Relaxed point defects in GeO2 (P-31m)

Each is one defect in a periodic cell, named by the atoms that it adds and removes. Nearby atoms may have rearranged, and its site needn't be the most stable one. Unless it was free, the lattice is the bulk crystal's, which may come from another functional.

O in place of one Ge atom (Ge23O49, charge +1, atomic moments summing to 2.6 μB), loosely relaxed in r2SCAN:
72
Lattice="9.5354 0 0 4.7677 8.2579 0 2.3838 -4.1289 8.3473" pbc="T T T"
O 9.268 0.37 0.557
O 1.776 0.008 0.99
O 8.679 1.438 0.992
O 11.1 2.714 1.04
O 3.989 4.101 1.044
O 6.339 5.552 0.988
O 13.38 6.692 1.045
O 6.375 0.007 1.082
O 3.999 1.387 1.056
O 6.376 2.718 1.075
O 8.763 4.101 1.071
O 11.092 5.477 1.054
O 8.741 6.861 1.053
Ge 2.441 1.381 2.096
Ge 4.769 2.769 2.061
Ge 4.745 5.504 2.064
Ge 9.538 5.516 2.067
Ge 11.914 6.839 2.081
Ge 7.179 6.867 2.101
Ge 7.074 1.357 2.184
Ge 9.584 2.82 2.162
O 10.338 -1.354 3.046
O 10.327 1.341 3.009
O 5.576 -1.395 3.102
O 3.185 -0.004 3.125
O 7.962 -0.004 3.066
O 7.976 2.713 3.116
O 12.722 2.74 3.098
O 5.567 4.141 3.083
O 7.953 5.494 3.099
O 12.709 5.483 3.141
O 5.541 1.424 3.166
O 10.308 4.155 3.162
Ge 4.76 -0.011 4.184
Ge 9.534 -0.022 4.174
Ge 7.14 4.134 4.181
Ge 11.952 4.133 4.187
O 3.988 -1.382 5.183
O 8.743 -1.411 5.215
O 6.402 -0.024 5.195
O 11.149 0.01 5.199
O 3.974 1.402 5.229
O 8.755 1.362 5.194
O 11.112 2.724 5.207
O 13.52 4.108 5.198
O 6.364 5.521 5.214
O 11.116 5.502 5.242
O 6.4 2.756 5.278
O 8.711 4.11 5.304
Ge 9.537 -2.773 6.246
Ge 4.787 -2.736 6.246
Ge 11.927 -1.351 6.208
Ge 7.159 1.321 6.233
Ge 9.568 2.714 6.246
Ge 7.162 -1.394 6.254
Ge 11.938 1.375 6.252
Ge 14.307 2.754 6.278
O 3.246 -2.621 7.242
O 5.576 1.355 7.248
O 7.945 -2.737 7.277
O 5.582 -1.386 7.278
O 10.352 -1.395 7.268
O 7.947 -0.026 7.275
O 12.701 0.003 7.267
O 10.359 1.368 7.276
O 7.993 2.653 7.29
O 12.706 2.732 7.286
O 10.3 4.116 7.308
O 14.956 4.133 7.262
Ge 4.773 0.005 8.317
Ge 9.554 -0.026 8.323
Ge 11.947 4.129 8.336

O in place of one Ge atom (Ge23O49, charge -1, atomic moments summing to 0.9 μB), loosely relaxed in r2SCAN:
72
Lattice="9.5354 0 0 4.7677 8.2579 0 2.3838 -4.1289 8.3473" pbc="T T T"
Ge 7.174 4.162 0.034
Ge 11.932 4.164 -0.001
Ge 9.54 8.235 0.024
O 11.259 2.755 0.915
O 1.604 0.016 1.043
O 3.999 1.4 1.037
O 8.674 4.104 1.015
O 4.02 4.164 1.048
O 11.109 5.524 1.046
O 6.395 0.051 1.085
O 8.761 1.341 1.125
O 6.34 2.744 1.069
O 6.332 5.571 1.059
O 8.76 6.854 1.065
O 13.491 6.893 1.05
Ge 2.394 1.456 1.981
O 9.53 2.131 2.083
Ge 4.766 2.786 2.083
Ge 9.529 5.268 2.083
Ge 4.763 5.545 2.079
Ge 7.2 6.897 2.08
Ge 11.861 6.898 2.085
Ge 7.133 1.457 2.189
O 10.306 1.339 3.036
O 5.53 -1.401 3.103
O 10.343 -1.367 3.109
O 7.929 0.015 3.115
O 3.125 0.053 3.087
O 5.524 1.401 3.133
O 12.726 2.744 3.094
O 10.394 4.102 3.143
O 5.503 4.17 3.118
O 7.951 5.526 3.12
O 12.73 5.571 3.102
O 7.791 2.759 3.253
Ge 4.743 -0.023 4.146
Ge 11.894 4.157 4.128
Ge 9.482 -0.08 4.215
Ge 7.123 4.165 4.167
O 3.939 -1.391 5.236
O 8.716 -1.424 5.248
O 6.373 -0.006 5.222
O 11.111 -0.007 5.215
O 3.954 1.379 5.232
O 8.732 1.369 5.21
O 11.126 2.713 5.2
O 8.752 4.144 5.24
O 13.513 4.129 5.237
O 6.332 5.524 5.245
O 11.124 5.535 5.25
O 6.321 2.753 5.274
Ge 7.147 1.364 6.23
Ge 9.552 2.757 6.202
Ge 9.528 -2.772 6.286
Ge 4.772 -2.749 6.253
Ge 7.148 -1.383 6.282
Ge 11.907 -1.374 6.285
Ge 11.907 1.374 6.253
Ge 14.286 2.744 6.254
O 10.324 1.411 7.247
O 3.177 -2.758 7.281
O 7.957 -2.75 7.3
O 5.575 -1.376 7.258
O 10.33 -1.413 7.293
O 7.943 0.004 7.278
O 12.684 0.013 7.268
O 5.575 1.394 7.281
O 7.977 2.707 7.254
O 12.724 2.739 7.285
O 10.319 4.124 7.272
O 15.089 4.127 7.317
Ge 7.208 4.049 8.288

O in place of one Ge atom (Ge23O49, charge -3, atomic moments summing to 0.9 μB), loosely relaxed in r2SCAN:
72
Lattice="9.5354 0 0 4.7677 8.2579 0 2.3838 -4.1289 8.3473" pbc="T T T"
Ge 2.411 4.125 0.042
Ge 7.166 4.174 0.037
Ge 4.761 -0.005 0.075
O 8.53 1.102 0.683
O 11.217 2.815 0.969
O 8.679 4.165 0.975
O 13.497 6.843 1.036
O 1.579 0.016 1.062
O 6.33 0.055 1.099
O 3.936 1.389 1.074
O 6.377 2.746 1.113
O 4.046 4.14 1.059
O 11.116 5.527 1.06
O 6.337 5.57 1.065
O 8.754 6.845 1.07
O 9.067 1.998 1.602
Ge 2.191 1.526 2.079
Ge 4.747 2.725 2.083
Ge 9.543 5.25 2.11
Ge 4.765 5.524 2.093
Ge 7.211 6.92 2.088
Ge 11.86 6.94 2.051
Ge 7.265 1.596 2.314
O 5.55 -1.406 3.116
O 10.366 -1.406 3.114
O 3.156 0.046 3.099
O 7.964 0.047 3.065
O 5.565 1.406 3.15
O 12.726 2.756 3.12
O 5.492 4.152 3.125
O 7.956 5.547 3.128
O 12.726 5.594 3.096
O 10.357 1.319 3.233
O 10.384 4.119 3.194
O 7.871 2.882 3.355
Ge 4.743 -0.029 4.123
Ge 11.903 4.169 4.117
Ge 9.59 -0.009 4.158
Ge 7.105 4.197 4.189
O 8.757 -1.391 5.228
O 6.397 -0.009 5.203
O 3.955 1.371 5.23
O 8.732 1.36 5.235
O 11.158 2.738 5.241
O 13.502 4.141 5.231
O 3.971 -1.388 5.252
O 11.166 -0.036 5.274
O 6.306 2.731 5.281
O 8.766 4.174 5.286
O 6.348 5.53 5.263
O 11.154 5.539 5.261
Ge 7.141 1.359 6.221
Ge 14.27 2.727 6.247
Ge 9.567 2.761 6.17
Ge 9.531 -2.771 6.286
Ge 4.81 -2.739 6.278
Ge 7.186 -1.373 6.26
Ge 11.939 -1.374 6.321
Ge 11.915 1.366 6.275
O 10.321 1.421 7.244
O 7.995 2.685 7.247
O 15.072 4.069 7.235
O 3.219 -2.752 7.285
O 7.971 -2.73 7.31
O 5.623 -1.373 7.256
O 10.327 -1.394 7.282
O 7.947 0.004 7.29
O 12.717 0.013 7.285
O 5.575 1.36 7.281
O 12.724 2.731 7.294
O 10.329 4.121 7.292
Ge 7.241 3.994 8.258

Ge in place of one O atom (Ge25O47, charge +2), loosely relaxed in r2SCAN:
72
Lattice="9.5354 0 0 4.7677 8.2579 0 2.3838 -4.1289 8.3473" pbc="T T T"
Ge 9.232 0.243 0.037
Ge 4.871 -0.003 0.069
Ge 6.496 7.542 0.319
O 6.349 5.599 1.006
O 6.407 0.027 1.109
O 3.959 1.37 1.093
O 8.602 1.546 1.083
O 11.123 2.67 1.067
O 6.337 2.756 1.073
O 3.987 4.135 1.051
O 8.751 4.151 1.062
O 11.131 5.501 1.062
O 13.42 6.845 1.084
O 8.801 6.887 1.1
Ge 4.785 2.796 2.076
Ge 9.541 2.783 2.092
Ge 4.745 5.527 2.065
Ge 9.569 5.494 2.068
Ge 11.906 6.876 2.126
Ge 7.12 1.416 2.179
Ge 2.462 1.453 2.215
Ge 7.273 6.944 2.434
O 10.338 1.291 2.989
O 5.575 -1.402 3.141
O 10.321 -1.369 3.12
O 7.929 0.007 3.111
O 7.965 2.774 3.148
O 12.768 2.796 3.145
O 10.34 4.12 3.114
O 5.568 4.177 3.081
O 12.726 5.525 3.143
O 5.562 1.435 3.155
O 7.997 5.49 3.153
O 3.236 0.101 3.262
Ge 9.496 -0.051 4.173
Ge 4.837 0.027 4.24
Ge 7.122 4.118 4.197
Ge 11.947 4.174 4.182
O 8.713 1.325 5.125
O 3.967 -1.356 5.209
O 8.68 -1.409 5.23
O 6.394 -0.036 5.247
O 11.121 0.031 5.218
O 11.161 2.734 5.194
O 8.766 4.142 5.198
O 13.531 4.128 5.231
O 6.33 5.536 5.199
O 3.976 1.405 5.274
O 6.365 2.739 5.268
O 11.092 5.46 5.318
Ge 9.551 2.676 6.002
Ge 4.7 -2.728 6.236
Ge 9.508 -2.732 6.21
Ge 11.9 -1.326 6.215
Ge 7.127 -1.414 6.316
Ge 7.153 1.322 6.252
Ge 11.938 1.384 6.304
Ge 14.303 2.747 6.26
O 8.094 2.632 7.129
O 3.128 -2.649 7.213
O 10.331 1.412 7.247
O 7.944 -2.756 7.314
O 5.542 -1.412 7.301
O 10.321 -1.384 7.252
O 7.932 -0.024 7.283
O 12.693 0.01 7.3
O 5.594 1.398 7.289
O 12.718 2.766 7.297
O 15 4.165 7.265
O 10.164 4.067 7.414
Ge 4.767 0.002 8.344
Ge 9.548 -0.023 8.32

Ge in place of one O atom (Ge25O47, charge +4), loosely relaxed in r2SCAN:
72
Lattice="9.5354 0 0 4.7677 8.2579 0 2.3838 -4.1289 8.3473" pbc="T T T"
Ge 4.944 -0.004 0.047
Ge 2.387 4.128 0.001
Ge 7.161 4.131 0.005
Ge 1.954 0.025 0.202
O 3.999 4.131 1.048
O 6.433 0 1.105
O 3.928 1.345 1.078
O 8.694 1.385 1.061
O 6.364 2.728 1.06
O 11.161 2.669 1.107
O 8.766 4.125 1.052
O 11.135 5.527 1.059
O 6.394 5.58 1.106
O 8.701 6.898 1.082
O 13.465 6.872 1.067
Ge 9.55 2.749 2.064
Ge 4.808 2.781 2.053
Ge 4.785 5.508 2.063
Ge 9.579 5.474 2.058
Ge 7.148 1.393 2.161
Ge 11.912 6.868 2.161
Ge 2.46 1.48 2.347
Ge 7.236 6.769 2.338
O 5.547 -1.395 3.123
O 10.343 -1.34 3.067
O 7.932 0 3.136
O 10.33 1.323 3.061
O 5.557 1.41 3.125
O 7.987 2.733 3.123
O 5.574 4.148 3.108
O 10.347 4.109 3.103
O 12.761 5.534 3.113
O 3.154 -0.002 3.178
O 12.816 2.806 3.178
O 8.042 5.441 3.191
Ge 4.815 0.016 4.197
Ge 9.505 -0.017 4.195
Ge 7.132 4.082 4.177
Ge 11.934 4.176 4.162
O 3.898 -1.368 5.214
O 8.69 -1.369 5.231
O 11.101 0.009 5.248
O 3.928 1.355 5.229
O 8.666 1.38 5.215
O 11.136 2.731 5.201
O 8.756 4.115 5.228
O 13.501 4.142 5.203
O 11.13 5.526 5.225
O 6.363 -0.008 5.261
O 6.367 2.747 5.29
O 6.374 5.504 5.275
Ge 4.757 -2.695 6.071
Ge 9.546 2.692 6.079
Ge 9.487 -2.715 6.178
Ge 14.24 2.718 6.171
Ge 7.129 -1.366 6.315
Ge 11.878 -1.352 6.277
Ge 7.121 1.361 6.298
Ge 11.895 1.362 6.298
O 14.866 4.127 7.215
O 7.939 -2.732 7.292
O 5.519 -1.43 7.271
O 10.326 -1.419 7.29
O 7.926 0.023 7.315
O 12.683 -0.025 7.311
O 5.554 1.421 7.289
O 10.294 1.431 7.274
O 12.702 2.734 7.283
O 10.326 4.128 7.262
O 3.224 -2.864 7.391
O 7.986 2.861 7.398
Ge 16.215 4.123 8.287

Ge in place of one O atom (Ge25O47, charge +6), loosely relaxed in r2SCAN:
72
Lattice="9.5354 0 0 4.7677 8.2579 0 2.3838 -4.1289 8.3473" pbc="T T T"
Ge 4.766 0.001 0.026
O 8.693 1.457 1.035
O 3.997 4.099 1.041
O 13.453 6.803 1.035
O 6.381 -0.009 1.128
O 3.97 1.385 1.107
O 11.153 2.685 1.1
O 6.355 2.777 1.075
O 8.748 4.159 1.079
O 11.121 5.485 1.067
O 6.38 5.559 1.096
O 8.74 6.855 1.082
Ge 9.397 -0.001 1.771
Ge 9.553 2.836 2.041
Ge 4.746 5.425 2.034
Ge 7.062 1.423 2.088
Ge 4.797 2.773 2.083
Ge 9.589 5.48 2.096
Ge 11.84 6.81 2.122
Ge 2.539 1.527 2.246
Ge 7.306 6.743 2.198
O 10.345 -1.231 2.89
O 10.336 1.217 2.904
O 3.112 -0.005 3.094
O 8.078 0 3.073
O 8 2.687 3.122
O 5.555 4.158 3.129
O 12.749 5.533 3.127
O 5.56 -1.403 3.159
O 5.585 1.441 3.192
O 12.801 2.815 3.203
O 10.31 4.106 3.167
O 8.033 5.477 3.21
Ge 7.17 4.063 3.997
Ge 4.809 -0.002 4.237
Ge 11.938 4.169 4.232
Ge 9.499 0.013 4.539
O 3.97 -1.368 5.25
O 8.72 -1.444 5.24
O 6.446 -0.005 5.215
O 11.172 -0.002 5.219
O 3.955 1.38 5.235
O 11.101 2.707 5.215
O 8.718 1.448 5.259
O 13.523 4.144 5.265
O 11.123 5.518 5.271
O 6.426 2.852 5.364
O 8.636 4.123 5.38
O 6.416 5.42 5.36
Ge 9.466 -2.752 6.336
Ge 4.824 -2.695 6.285
Ge 7.14 -1.383 6.32
Ge 11.951 -1.309 6.31
Ge 7.148 1.308 6.332
Ge 11.935 1.388 6.301
Ge 9.617 2.737 6.331
Ge 14.219 2.73 6.276
Ge 7.146 4.131 6.703
O 3.239 -2.678 7.341
O 5.58 -1.364 7.314
O 10.345 -1.386 7.278
O 7.971 -0.019 7.301
O 12.7 0.021 7.331
O 5.563 1.398 7.281
O 10.357 1.36 7.297
O 12.69 2.748 7.321
O 14.997 4.113 7.331
O 7.928 -2.727 7.353
O 8.003 2.683 7.352
O 10.259 4.144 7.377
Ge 4.778 -0.001 8.338
Ge 9.56 0.004 8.346

Ge in place of one O atom (Ge25O47, charge +3, atomic moments summing to 0.8 μB), loosely relaxed in r2SCAN:
72
Lattice="9.5354 0 0 4.7677 8.2579 0 2.3838 -4.1289 8.3473" pbc="T T T"
Ge 4.898 0.032 0.023
Ge 6.857 7.243 0.369
O 3.986 4.126 1.042
O 8.735 4.155 1.044
O 6.362 5.517 1.007
O 11.109 5.535 1.043
O 8.72 6.935 1.008
O 6.41 0.021 1.085
O 3.943 1.367 1.084
O 8.667 1.479 1.065
O 6.337 2.727 1.061
O 11.118 2.698 1.054
O 13.482 6.877 1.064
Ge 4.74 5.506 2.041
Ge 9.53 5.513 2.036
Ge 7.141 1.401 2.138
Ge 4.79 2.78 2.081
Ge 9.535 2.784 2.073
Ge 11.902 6.882 2.105
Ge 2.444 1.496 2.189
Ge 2.402 -1.297 2.765
O 10.341 1.292 2.995
O 5.528 -1.376 3.091
O 7.91 0.005 3.111
O 5.577 1.431 3.141
O 7.965 2.762 3.124
O 12.769 2.809 3.138
O 10.323 4.139 3.09
O 5.566 4.173 3.078
O 12.718 5.537 3.111
O 10.223 -1.387 3.184
O 7.988 5.467 3.162
O 3.234 0.16 3.273
Ge 9.444 -0.015 4.207
Ge 4.858 0.053 4.25
Ge 7.11 4.081 4.198
Ge 11.936 4.186 4.163
O 3.944 -1.354 5.213
O 8.675 -1.397 5.241
O 11.099 0.022 5.236
O 8.682 1.368 5.156
O 11.151 2.732 5.165
O 13.531 4.14 5.221
O 8.748 4.153 5.195
O 6.353 5.539 5.206
O 6.399 -0.017 5.254
O 3.982 1.409 5.277
O 6.368 2.735 5.282
O 11.084 5.481 5.29
Ge 9.546 2.723 5.985
Ge 4.709 -2.726 6.237
Ge 9.519 -2.736 6.203
Ge 7.123 -1.404 6.302
Ge 11.901 -1.337 6.269
Ge 7.143 1.342 6.293
Ge 11.927 1.394 6.282
Ge 14.297 2.759 6.264
O 8.056 2.716 7.218
O 3.154 -2.702 7.26
O 7.954 -2.738 7.297
O 5.537 -1.405 7.291
O 10.321 -1.395 7.264
O 7.928 -0.016 7.284
O 12.676 0.019 7.302
O 5.584 1.407 7.305
O 10.291 1.45 7.253
O 12.714 2.771 7.278
O 15.032 4.161 7.264
O 10.219 4.066 7.356
Ge 11.727 -3.983 8.346
Ge 9.528 -0.067 8.322
Ge 14.296 0.011 8.339

Ge in place of one O atom (Ge25O47, charge +5, atomic moments summing to 0.7 μB), loosely relaxed in r2SCAN:
72
Lattice="9.5354 0 0 4.7677 8.2579 0 2.3838 -4.1289 8.3473" pbc="T T T"
Ge 4.762 -0.001 0.033
Ge 2.397 4.134 0.009
Ge 7.169 4.129 0.011
O 6.374 -0.007 1.112
O 3.955 1.376 1.107
O 8.694 1.48 1.054
O 11.139 2.697 1.111
O 6.357 2.765 1.086
O 3.992 4.094 1.061
O 8.744 4.166 1.09
O 11.124 5.497 1.077
O 6.358 5.554 1.113
O 13.453 6.78 1.058
O 8.727 6.87 1.089
Ge 9.599 -0.001 1.584
Ge 7.102 1.399 2.088
Ge 4.793 2.752 2.087
Ge 9.542 2.835 2.069
Ge 4.732 5.429 2.074
Ge 9.581 5.502 2.097
Ge 11.875 6.837 2.121
Ge 2.501 1.502 2.237
Ge 7.258 6.785 2.183
O 10.321 -1.282 3.007
O 8.123 0 3.002
O 10.32 1.257 2.985
O 3.116 -0.002 3.118
O 7.988 2.701 3.138
O 5.542 4.14 3.14
O 12.73 5.522 3.146
O 5.572 -1.391 3.153
O 5.596 1.426 3.183
O 12.788 2.795 3.197
O 10.298 4.123 3.175
O 8.016 5.505 3.193
Ge 7.166 4.087 3.982
Ge 4.802 -0.003 4.223
Ge 11.933 4.163 4.225
Ge 9.515 0.001 4.425
O 8.722 -1.425 5.246
O 6.444 -0.008 5.208
O 11.163 0.002 5.238
O 3.957 1.379 5.24
O 11.104 2.711 5.221
O 3.973 -1.37 5.254
O 8.73 1.417 5.256
O 13.52 4.14 5.269
O 11.121 5.518 5.273
O 6.422 2.85 5.362
O 8.633 4.126 5.372
O 6.414 5.419 5.358
Ge 4.826 -2.696 6.291
Ge 9.46 -2.743 6.328
Ge 7.145 -1.38 6.313
Ge 11.947 -1.301 6.309
Ge 7.158 1.301 6.315
Ge 11.929 1.382 6.302
Ge 9.611 2.722 6.317
Ge 14.22 2.726 6.281
Ge 7.15 4.128 6.687
O 3.233 -2.677 7.334
O 5.582 -1.362 7.317
O 10.344 -1.389 7.283
O 7.96 -0.019 7.314
O 12.703 0.022 7.338
O 5.569 1.393 7.276
O 10.355 1.366 7.312
O 8.001 2.676 7.339
O 12.688 2.744 7.322
O 15.002 4.118 7.327
O 7.924 -2.728 7.351
O 10.258 4.138 7.365
